Relaxed structures: amorphous Fe77B15W8

A learned potential made each cell by melting and quenching, and DFT then relaxed it at 0 K.

A cell of the glass, with its volume free (B14Fe75W8), relaxed in r2SCAN:
97
Lattice="10.3121 0 0 0 10.3121 0 0 0 10.3121" pbc="T T T"
B 3.816 7.406 0.299
Fe 1.19 2.505 0.646
B 9.682 6.785 0.559
Fe 6.133 6.361 0.655
Fe 2.782 9.123 0.704
B 2.761 1.168 0.828
Fe 1.762 6.808 0.943
Fe 8.711 0.309 1.139
Fe 7.837 8.438 1.132
Fe 5.28 8.838 1.106
Fe 6.276 1.399 1.237
Fe 9.236 3.099 1.19
B 4.894 4.788 1.379
Fe 0.996 0.159 1.514
Fe 4.265 2.736 1.457
Fe 2.592 4.496 1.627
Fe 6.788 3.857 1.794
Fe 0.125 5.254 1.908
Fe 8.208 6.173 2.197
Fe 4.069 6.667 2.166
W 10.304 8.149 2.279
B 10.158 1.631 2.512
W 3.862 0.415 2.675
B 6.007 5.565 2.739
Fe 1.965 2.297 2.799
Fe 7.994 1.986 2.877
Fe 6.396 7.534 2.971
Fe 2.334 8.564 3.011
W 6.726 10.041 3.143
Fe 4.423 4.328 3.308
Fe 8.847 4.129 3.428
Fe 9.225 0.006 3.532
Fe 1.945 6.223 3.505
Fe 5.518 2.16 3.655
B 2.589 4.04 3.724
Fe 4.517 8.559 3.83
Fe 1.232 0.326 3.921
Fe 0.732 4.171 4.068
Fe 6.7 4.094 4.304
Fe 9.838 6.266 4.281
Fe 8.519 8.262 4.258
Fe 4.915 6.243 4.645
Fe 10.099 2.07 4.726
Fe 3.263 2.199 4.774
Fe 7.477 6.29 4.799
Fe 0.667 8.448 4.902
B 6.432 8.422 4.909
Fe 7.712 1.799 5.243
B 4.879 3.896 5.232
Fe 3.016 9.922 5.226
W 5.387 0.193 5.342
B 7.566 9.896 5.285
Fe 2.805 7.466 5.372
Fe 3.086 4.789 5.588
Fe 8.975 4.184 5.792
Fe 9.47 10.181 6.009
Fe 1.207 3.327 6.237
Fe 5.624 2.452 6.329
Fe 1.399 0.836 6.442
Fe 6.138 5.226 6.412
W 0.916 6.068 6.353
Fe 4.767 8.272 6.403
W 7.165 8.513 7.05
Fe 3.339 2.242 7.171
Fe 8.423 6.147 7.239
Fe 3.84 6.373 7.328
Fe 9.923 8.196 7.265
Fe 2.152 8.879 7.325
Fe 7.047 0.861 7.427
W 9.384 1.941 7.396
Fe 4.536 0.201 7.795
Fe 7.287 3.593 7.818
Fe 4.718 4.111 7.905
Fe 9.983 4.37 7.918
Fe 2.296 4.637 8.046
B 0.356 10.152 8.006
B 5.542 2.092 8.518
Fe 1.262 2.478 8.493
Fe 6.189 6.107 8.607
Fe 8.71 9.881 8.644
Fe 0.145 6.517 8.838
Fe 4.59 8.326 8.91
Fe 2.37 7.246 9.038
Fe 2.181 0.281 9.167
Fe 8.304 7.463 9.304
B 9.781 3.066 9.512
Fe 3.419 2.764 9.554
Fe 6.563 10.088 9.552
Fe 7.764 2.066 9.674
B 6.45 8.038 9.71
Fe 10.127 1.015 9.772
W 8.431 4.96 9.927
Fe 3.88 5.436 9.932
Fe 0.274 8.779 9.911
Fe 5.845 3.77 9.977
Fe 1.02 4.648 10.037
Fe 4.482 0.637 10.184

A cell of the glass, with its volume free (B16Fe79W8), relaxed in r2SCAN:
103
Lattice="10.4903 0 0 0 10.4903 0 0 0 10.4903" pbc="T T T"
Fe 3.833 8.317 0.046
Fe 0.42 0.149 0.482
Fe 5.043 3.85 0.465
Fe 1.397 4.864 0.614
Fe 3.007 0.049 0.698
B 1.812 8.876 0.717
Fe 10.266 8.051 0.796
Fe 7.72 8.164 1.003
W 5.589 9.985 0.967
Fe 2.762 2.486 1.175
Fe 6.45 5.814 1.197
Fe 9.073 5.601 1.345
B 9.129 1.23 1.481
Fe 4.05 6.214 1.589
B 5.601 7.778 1.572
Fe 0.028 3.005 1.74
W 7.711 3.191 1.709
Fe 5.222 1.934 1.894
Fe 7.276 0.695 2.209
Fe 1.766 6.988 2.192
B 3.664 0.56 2.531
B 10.443 0.671 2.466
B 0.461 5.082 2.53
Fe 2.525 4.485 2.632
Fe 3.93 8.771 2.568
Fe 1.242 9.425 2.591
Fe 9.084 9.644 2.57
Fe 1.692 1.387 2.85
B 7.281 4.989 2.858
W 5.191 4.16 3.035
Fe 9.986 7.188 2.998
Fe 7.73 6.921 3.213
Fe 6.6 8.966 3.321
Fe 9.142 1.872 3.595
Fe 9.205 4.566 3.554
Fe 5.338 6.724 3.563
Fe 5.303 0.32 3.752
Fe 3.641 2.296 3.937
Fe 0.959 3.352 4.092
B 7.694 0.239 4.178
Fe 3.013 7.315 4.284
Fe 2.802 10.168 4.35
Fe 6.721 2.29 4.377
Fe 1.012 5.891 4.364
Fe 0.145 0.231 4.536
Fe 0.784 8.308 4.621
B 1.822 1.47 4.872
Fe 3.137 4.884 4.874
Fe 6.926 4.936 4.899
W 8.757 8.87 5.04
Fe 4.71 8.735 5.155
Fe 9.143 6.224 5.4
Fe 6.792 7.352 5.444
Fe 9.009 3.777 5.801
W 4.999 3.467 5.91
Fe 6.511 10.011 5.871
Fe 4.313 0.753 5.987
W 8.433 1.155 6.146
Fe 2.467 2.943 6.059
Fe 4.685 6.339 6.08
Fe 0.162 2.069 6.155
Fe 0.788 4.696 6.277
B 2.38 6.381 6.282
B 7.121 3.132 6.372
Fe 2.544 8.678 6.408
Fe 0.468 7.274 6.731
Fe 10.404 9.575 6.814
W 1.917 0.563 6.973
Fe 6.993 5.352 7.266
Fe 8.355 7.519 7.332
Fe 3.366 4.765 7.446
Fe 6.14 1.521 7.545
Fe 5.829 8.141 7.602
Fe 8.143 9.757 7.723
Fe 3.684 2.195 7.852
Fe 9.416 5.372 7.885
Fe 8.317 3.041 8.093
B 5.111 5.999 8.123
Fe 3.46 7.371 8.127
Fe 0.787 3.116 8.195
Fe 4.038 10.056 8.354
Fe 10.173 0.71 8.466
W 1.367 5.766 8.458
Fe 5.438 3.809 8.587
B 8.034 1.049 8.661
Fe 9.906 8.381 8.984
Fe 1.704 9.179 9.003
B 7.619 8.436 9.221
Fe 6.308 10.113 9.154
Fe 2.05 1.238 9.41
Fe 2.818 3.608 9.541
Fe 8.341 6.565 9.71
Fe 3.91 5.659 9.777
Fe 5.93 7.194 9.815
Fe 4.545 1.549 9.905
Fe 7.416 4.387 9.866
Fe 9.881 4.303 9.957
Fe 9.271 2.113 10.134
B 10.371 6.318 10.088
Fe 6.835 1.916 10.163
Fe 1.844 7.08 10.329
B 0.933 2.813 10.353
Fe 8.454 10.236 10.403

A cell of the glass, with its volume free (B14Fe75W8), relaxed in r2SCAN:
97
Lattice="10.316 0 0 0 10.316 0 0 0 10.316" pbc="T T T"
B 6.281 3.264 0.089
Fe 2.46 0.68 0.424
Fe 8.203 2.827 0.358
W 2.342 3.946 0.366
W 9.162 6.835 0.425
Fe 7.008 8.724 0.451
Fe 8.824 0.579 0.607
Fe 0.021 9.06 0.835
B 5.563 0.13 0.899
Fe 2.567 8.417 0.874
Fe 9.879 4.451 1.021
B 0.47 0.838 1.099
Fe 5.203 4.425 1.358
Fe 1.222 6.369 1.369
Fe 6.092 2.014 1.623
Fe 4.895 8.417 1.644
B 1.643 2.055 1.777
Fe 6.691 6.5 1.854
Fe 3.596 2.82 2.053
B 8.005 1.706 2.214
W 3.523 5.839 2.306
Fe 9.962 2.314 2.418
W 4.019 0.333 2.485
W 7.629 4.009 2.481
Fe 6.737 0.01 2.592
Fe 8.43 8.21 2.617
Fe 1.514 10.226 2.615
Fe 1.44 4.04 2.791
Fe 9.334 0.096 2.899
Fe 9.307 5.903 2.859
Fe 0.499 8.041 2.926
B 6.438 8.312 3.026
B 5.147 7.102 3.248
Fe 2.929 8.044 3.391
Fe 5.207 2.688 3.707
Fe 5.695 5.005 3.693
Fe 2.348 2.014 3.947
Fe 7.528 2.05 4.239
Fe 9.689 3.951 4.171
B 0.798 0.695 4.274
W 1.39 5.964 4.403
Fe 3.425 4.15 4.521
Fe 4.951 8.839 4.499
Fe 6.86 7.106 4.686
Fe 7.537 9.613 4.653
Fe 9.305 7.096 4.788
Fe 2.612 9.952 4.826
Fe 4.175 6.363 4.916
Fe 10.07 9.415 4.921
B 1.209 8.099 4.979
Fe 5.265 0.779 5.092
Fe 9.703 1.731 5.139
Fe 7.717 4.851 5.073
Fe 1.274 3.592 5.629
B 5.832 5.435 5.725
Fe 5.898 3.227 6.037
Fe 2.846 7.728 6.1
Fe 3.623 2.288 6.171
Fe 1.466 1.199 6.306
B 6.041 9.495 6.277
B 8.188 6.509 6.404
Fe 8.395 3.034 6.586
Fe 9.752 5.076 6.569
Fe 8.016 8.553 6.655
Fe 7.343 0.827 6.758
Fe 5.511 7.435 6.769
Fe 2.075 5.563 6.854
Fe 3.999 9.7 6.894
Fe 9.621 0.13 6.983
W 0.092 7.428 7.015
Fe 4.394 5.246 7.217
Fe 1.527 9.374 7.261
Fe 6.945 5.16 7.527
Fe 0.409 2.822 7.747
Fe 5.257 1.075 7.752
B 4.576 3.02 7.878
Fe 2.63 3.685 8.198
Fe 6.289 9.077 8.33
Fe 2.843 1.281 8.429
Fe 3.553 7.849 8.381
Fe 6.678 2.951 8.45
Fe 8.121 6.969 8.495
Fe 8.802 1.617 8.662
Fe 8.935 4.193 8.791
Fe 8.809 9.248 9.006
W 0.703 5.431 9.07
B 2.472 9.567 9.116
Fe 0.61 0.331 9.16
Fe 1.085 7.9 9.298
Fe 4.888 4.467 9.353
Fe 5.631 6.829 9.469
Fe 6.787 0.751 9.7
Fe 4.441 9.696 9.749
Fe 3.22 6.125 9.918
Fe 4.514 2.073 10.068
Fe 0.359 2.53 10.167
Fe 7.249 5.158 10.224

A cell of the glass, with its volume free (B16Fe79W8), relaxed in r2SCAN:
103
Lattice="10.4707 0 0 0 10.4707 0 0 0 10.4707" pbc="T T T"
Fe 2.071 1.372 0.019
Fe 8.023 1.076 0.107
B 9.331 3.139 0.16
Fe 0.856 3.631 0.299
Fe 6.754 7.462 0.294
Fe 9.121 5.309 0.392
Fe 2.487 7.824 0.388
B 3.185 9.99 0.589
Fe 0.098 7.482 0.704
Fe 10.371 1.482 1.272
B 8.627 7.352 1.26
Fe 8.779 9.563 1.316
Fe 5.917 9.864 1.303
Fe 4.126 1.339 1.385
Fe 7.7 3.318 1.485
Fe 2.749 5.309 1.451
B 0.677 5.436 1.48
Fe 1.203 9.579 1.693
W 4.982 4.023 1.767
W 4.81 6.991 2.006
B 8.46 1.237 2.206
Fe 2.3 3.059 2.164
Fe 7.326 5.597 2.218
Fe 6.385 1.663 2.372
Fe 9.891 3.707 2.368
Fe 3.661 9.267 2.411
Fe 1.892 7.178 2.594
Fe 7.269 7.978 2.638
Fe 9.661 6.13 2.751
B 5.016 0.34 3.15
Fe 2.253 0.91 3.218
Fe 9.674 8.371 3.267
W 10.145 0.293 3.456
Fe 7.533 10.231 3.535
Fe 4.285 2.289 3.59
Fe 6.23 3.635 3.833
W 1.215 4.964 3.773
Fe 3.745 5.011 3.846
B 8.111 6.716 4.026
Fe 5.626 8.972 4.002
Fe 1.735 9.02 4.095
W 8.39 2.242 4.25
B 0.637 7.179 4.171
Fe 0.647 2.488 4.298
B 2.628 3.177 4.294
Fe 6.028 6.41 4.278
Fe 3.823 7.594 4.317
Fe 8.181 4.706 4.496
Fe 6.011 1.224 4.942
Fe 3.822 10.302 4.851
Fe 9.681 6.367 5.285
Fe 7.791 8.306 5.268
Fe 1.012 0.285 5.611
B 6.287 4.665 5.621
Fe 8.979 10.435 5.69
W 2.128 6.674 5.755
Fe 0.089 8.493 5.816
Fe 2.654 1.801 5.884
W 4.709 3.213 5.92
Fe 10.313 4.045 5.938
Fe 2.313 4.2 6.058
Fe 4.602 5.871 6.215
B 7.749 1.535 6.296
Fe 5.221 8.209 6.384
Fe 7.19 6.222 6.451
Fe 6.687 10.115 6.471
Fe 2.504 9.126 6.696
Fe 9.99 1.91 6.77
Fe 7.829 3.576 6.804
B 9.03 5.3 6.936
Fe 4.322 0.287 7.146
Fe 9.226 7.363 7.434
B 8.424 9.255 7.403
Fe 0.692 5.784 7.458
B 7.193 8.056 7.475
Fe 10.403 9.925 7.767
Fe 6.184 1.745 7.858
Fe 1.827 0.914 8.001
Fe 3.369 5.016 8.047
Fe 5.755 4.352 8.099
Fe 8.337 0.715 8.173
Fe 3.868 2.53 8.201
B 4.384 9.011 8.241
W 1.492 3.312 8.27
Fe 3.148 7.324 8.271
Fe 5.62 6.974 8.467
Fe 9.762 4.251 8.694
Fe 7.859 5.838 8.715
Fe 0.823 7.909 8.677
Fe 6.457 9.643 8.95
B 9.931 6.429 9.231
Fe 2.519 9.55 9.168
Fe 10.186 1.799 9.285
Fe 7.738 3.221 9.291
Fe 4.4 0.507 9.55
Fe 8.725 8.378 9.548
Fe 1.47 5.681 9.806
Fe 4.175 5.967 10.142
Fe 0.131 10.015 10.108
Fe 3.407 3.558 10.248
Fe 4.617 8.521 10.249
Fe 5.757 2.414 10.313
Fe 6.384 5.009 10.419
